Relaxed structures: Pm-3m RuAl(110) on Pm-3m NiAl(110)

3 cells of RuAl(110) on 3 of NiAl(110), with [1-11] along [1-11]; the film is strained by −4.1% and −4.1% in the plane and +3.0% along its normal. The learned potential PET-MAD placed the film on the substrate, for up to three pairs of terminations. DFT then relaxed up to 6 Å on each side of the interface, with the rest of the substrate held and the rest of the film rigid, and the same atoms of each slab alone.

The interface (36 Al, 18 Ni and 18 Ru atoms), relaxed in r2SCAN+rVV10:
72
Lattice="2.8572 4.0408 0 -5.7145 4.0408 0 0 0 38.4" pbc="T T F"
Al -4.286 4.044 7.666
Al -1.429 4.044 7.666
Al 1.428 4.044 7.666
Ni -2.857 2.023 7.804
Ni 0 2.023 7.804
Ni -2.857 6.063 7.804
Al -1.429 2.02 9.727
Al 1.428 2.02 9.727
Al -1.429 6.061 9.727
Ni -2.858 4.04 9.781
Ni -0.001 4.04 9.781
Ni 2.856 4.04 9.781
Ni -2.857 2.02 11.75
Ni 0 2.02 11.75
Ni -2.857 6.061 11.75
Al -4.286 4.041 11.758
Al -1.429 4.041 11.758
Al 1.428 4.041 11.758
Al -1.445 2.015 13.781
Ni -2.857 4.042 13.768
Ni -0.012 4.031 13.789
Ni -5.703 4.054 13.789
Al -4.27 6.07 13.781
Al -1.429 6.063 13.787
Ni 0 2.025 15.776
Al -1.465 4.033 15.813
Al 1.428 4.045 15.778
Al -4.25 4.057 15.813
Ni -0.036 6.047 15.834
Ni -2.821 6.084 15.834
Ni 0.017 0.098 17.739
Ni -0.018 3.954 17.739
Al -1.472 1.981 17.772
Al -4.244 6.111 17.772
Ni -2.857 4.047 17.912
Al -1.429 6.067 17.912
Ru 0 2.027 19.799
Ru -4.753 3.401 19.985
Al 1.429 4.047 19.98
Ru -0.961 4.693 19.985
Al -2.417 2.711 20.167
Al -3.297 5.383 20.167
Al 0.483 0.704 22.151
Ru 1.905 2.729 22.177
Al -0.484 3.35 22.152
Ru -2.857 4.048 22.242
Ru 0.952 5.367 22.177
Al -1.429 6.068 22.18
Ru 0 2.027 24.332
Ru -4.761 3.384 24.343
Ru -0.954 4.712 24.343
Al -2.383 2.688 24.372
Al 1.429 4.048 24.369
Al -3.332 5.408 24.372
Al 0.476 0.68 26.521
Ru -1.905 1.354 26.535
Ru 1.905 2.701 26.535
Al -0.477 3.374 26.521
Ru -2.857 4.048 26.535
Al -1.429 6.068 26.521
Ru -0.001 2.026 28.672
Al -2.381 2.7 28.688
Ru -4.763 3.373 28.672
Al 1.429 4.047 28.688
Ru -0.953 4.72 28.672
Al -3.334 5.394 28.688
Al 0.473 0.679 30.817
Ru -1.908 1.353 30.838
Ru 1.902 2.7 30.838
Al -0.479 3.373 30.817
Ru -2.86 4.046 30.838
Al -1.432 6.067 30.817

The strained slab of Pm-3m RuAl(110) alone (18 Al and 18 Ru atoms), relaxed in r2SCAN+rVV10:
36
Lattice="2.8572 4.0408 0 -5.7145 4.0408 0 0 0 24" pbc="T T F"
Ru -0.001 2.03 6.588
Al -2.382 2.703 6.603
Ru -4.763 3.377 6.587
Al 1.428 4.05 6.603
Ru -0.953 4.723 6.587
Al -3.334 5.397 6.603
Al 0.476 0.683 8.754
Ru -1.905 1.356 8.753
Ru 1.904 2.703 8.753
Al -0.477 3.377 8.754
Ru -2.858 4.05 8.753
Al -1.429 6.07 8.754
Ru -0.001 2.03 10.905
Al -2.382 2.703 10.914
Ru -4.763 3.377 10.904
Al 1.428 4.05 10.914
Ru -0.953 4.723 10.904
Al -3.334 5.397 10.914
Al 0.475 0.683 13.072
Ru -1.905 1.356 13.087
Ru 1.904 2.703 13.087
Al -0.477 3.377 13.072
Ru -2.858 4.05 13.087
Al -1.43 6.07 13.072
Ru -0.002 2.029 15.224
Al -2.382 2.702 15.24
Ru -4.764 3.375 15.224
Al 1.428 4.049 15.24
Ru -0.954 4.722 15.224
Al -3.334 5.396 15.24
Al 0.472 0.682 17.368
Ru -1.909 1.355 17.389
Ru 1.901 2.702 17.389
Al -0.48 3.375 17.368
Ru -2.861 4.049 17.389
Al -1.433 6.069 17.368
